Relaxed point defects in NiIr3 (I4/mmm)

Each is one defect in a periodic cell, named by the atoms that it adds and removes. Nearby atoms may have rearranged, and its site needn't be the most stable one. Unless it was free, the lattice is the bulk crystal's, which may come from another functional.

Mg in place of one Ni atom (Ir48MgNi15, net moment 16.3 μB), relaxed in r2SCAN:
64
Lattice="7.5373 7.5373 0 0 -7.5373 7.5613 15.0746 -15.0746 15.1227" pbc="T T T"
Mg 0.004 0.002 0.002
Ir 1.917 1.915 0.001
Ni 3.773 3.771 0.001
Ir 5.628 5.626 0.001
Ir 0.004 -3.767 3.782
Ir 3.772 -3.767 3.782
Ni 1.887 -1.882 3.781
Ni 5.658 -1.881 3.783
Ir 3.773 0.002 3.782
Ir 7.542 0.002 3.781
Ni 5.657 1.886 3.783
Ni 9.425 1.886 3.783
Ir 7.541 -1.895 5.647
Ir 5.644 0.002 5.647
Ir 9.439 0.002 5.647
Ir 7.541 1.9 5.647
Ir 1.888 -3.766 5.668
Ir 5.657 -3.767 5.667
Ir 3.772 -1.882 5.667
Ir 11.311 1.887 5.668
Ni 3.768 -7.535 7.563
Ni 7.541 -7.535 7.563
Ir 5.657 -5.651 7.563
Ir 9.425 -5.651 7.563
Ni 7.541 -3.762 7.563
Ni 11.31 -3.766 7.563
Ir 9.454 -1.911 7.563
Ir 13.194 -1.882 7.563
Ir 3.773 -9.42 9.458
Ir 7.541 -9.419 9.451
Ir 5.658 -7.535 9.451
Ir 9.425 -7.535 9.451
Ir 7.541 -5.651 9.451
Ir 11.309 -5.651 9.458
Ir 9.426 -3.767 9.458
Ir 13.194 -3.766 9.458
Ir 7.541 -11.303 11.343
Ir 11.31 -11.304 11.343
Ni 9.425 -9.419 11.344
Ni 13.195 -9.419 11.343
Ir 11.31 -7.535 11.343
Ir 15.079 -7.535 11.344
Ni 13.195 -5.652 11.343
Ni 16.962 -5.651 11.343
Ir 7.541 -13.189 13.235
Ir 9.426 -11.305 13.229
Ir 13.194 -11.303 13.229
Ir 11.311 -9.42 13.229
Ir 15.079 -9.419 13.235
Ir 13.195 -7.535 13.235
Ir 16.962 -7.535 13.235
Ir 18.846 -5.651 13.229
Ni 11.314 -15.073 15.124
Ir 13.165 -13.159 15.124
Ni 15.078 -11.309 15.124
Ir 16.963 -9.419 15.124
Ir 11.309 -16.957 17.02
Ir 15.079 -16.97 17.04
Ir 13.181 -15.072 17.04
Ir 16.976 -15.072 17.04
Ir 15.079 -13.175 17.04
Ir 18.848 -13.188 17.019
Ir 16.963 -11.303 17.019
Ir 20.731 -11.305 17.02

Mg in place of one Ir atom (Ir47MgNi16, net moment 17.9 μB), relaxed in r2SCAN:
64
Lattice="7.5373 7.5373 0 0 -7.5373 7.5613 15.0746 -15.0746 15.1227" pbc="T T T"
Ir 1.908 -0.018 1.892
Ir 5.661 3.767 1.892
Ir 0.004 -3.774 3.79
Ir 3.767 -3.766 3.786
Ni 1.889 -1.885 3.782
Ni 5.657 -1.879 3.781
Ir 3.778 0.002 3.786
Ir 7.541 0.009 3.79
Ni 5.66 1.887 3.785
Ni 9.422 1.887 3.785
Ir 3.774 -5.651 5.671
Ir 5.658 -3.768 5.663
Ir 3.773 -1.882 5.672
Ir 7.541 -1.881 5.674
Ir 9.424 0.003 5.682
Ni 3.776 -7.535 7.563
Ir 1.927 -5.651 7.565
Ir 5.664 -5.651 7.555
Ni 3.776 -3.766 7.563
Ni 7.541 -3.77 7.56
Ni 11.307 -3.766 7.563
Ir 5.656 -1.888 7.559
Ir 9.426 -1.888 7.559
Ir 13.194 -1.876 7.559
Ni 7.542 -0.008 7.558
Ir 3.773 -9.419 9.453
Ir 5.661 -7.531 9.453
Ir 9.421 -7.531 9.453
Ir 7.541 -5.651 9.453
Ir 11.318 -5.651 9.455
Ir 9.421 -3.771 9.453
Ir 13.174 -3.747 9.453
Ir 15.078 -1.89 9.451
Ir 7.541 -11.265 11.342
Ir 11.315 -11.304 11.347
Ni 9.426 -9.416 11.343
Ir 11.304 -7.536 11.347
Ni 13.184 -5.651 11.349
Ni 16.974 -5.651 11.349
Ir 11.309 -13.188 13.233
Ir 9.424 -11.305 13.224
Ir 13.195 -11.305 13.244
Ir 11.31 -9.42 13.234
Ir 15.079 -9.421 13.235
Ir 13.195 -7.534 13.224
Ir 16.962 -7.534 13.224
Ir 15.079 -5.651 13.208
Ni 7.541 -15.069 15.121
Ni 11.307 -15.072 15.124
Ir 9.418 -13.188 15.116
Ir 13.156 -13.188 15.126
Ni 15.079 -11.293 15.119
Ir 16.963 -9.414 15.12
Ir 11.31 -16.957 17.015
Ir 15.078 -16.949 17.012
Ir 13.174 -15.093 17.014
Mg 15.079 -13.188 17.015
Ir 18.839 -13.188 17.016
Ir 16.983 -11.284 17.014
Ni 13.194 -16.96 18.904
Ir 15.078 -15.111 18.903
Ir 15.079 -20.725 20.821
Ir 16.962 -18.842 20.805
Ir 20.733 -15.071 20.805
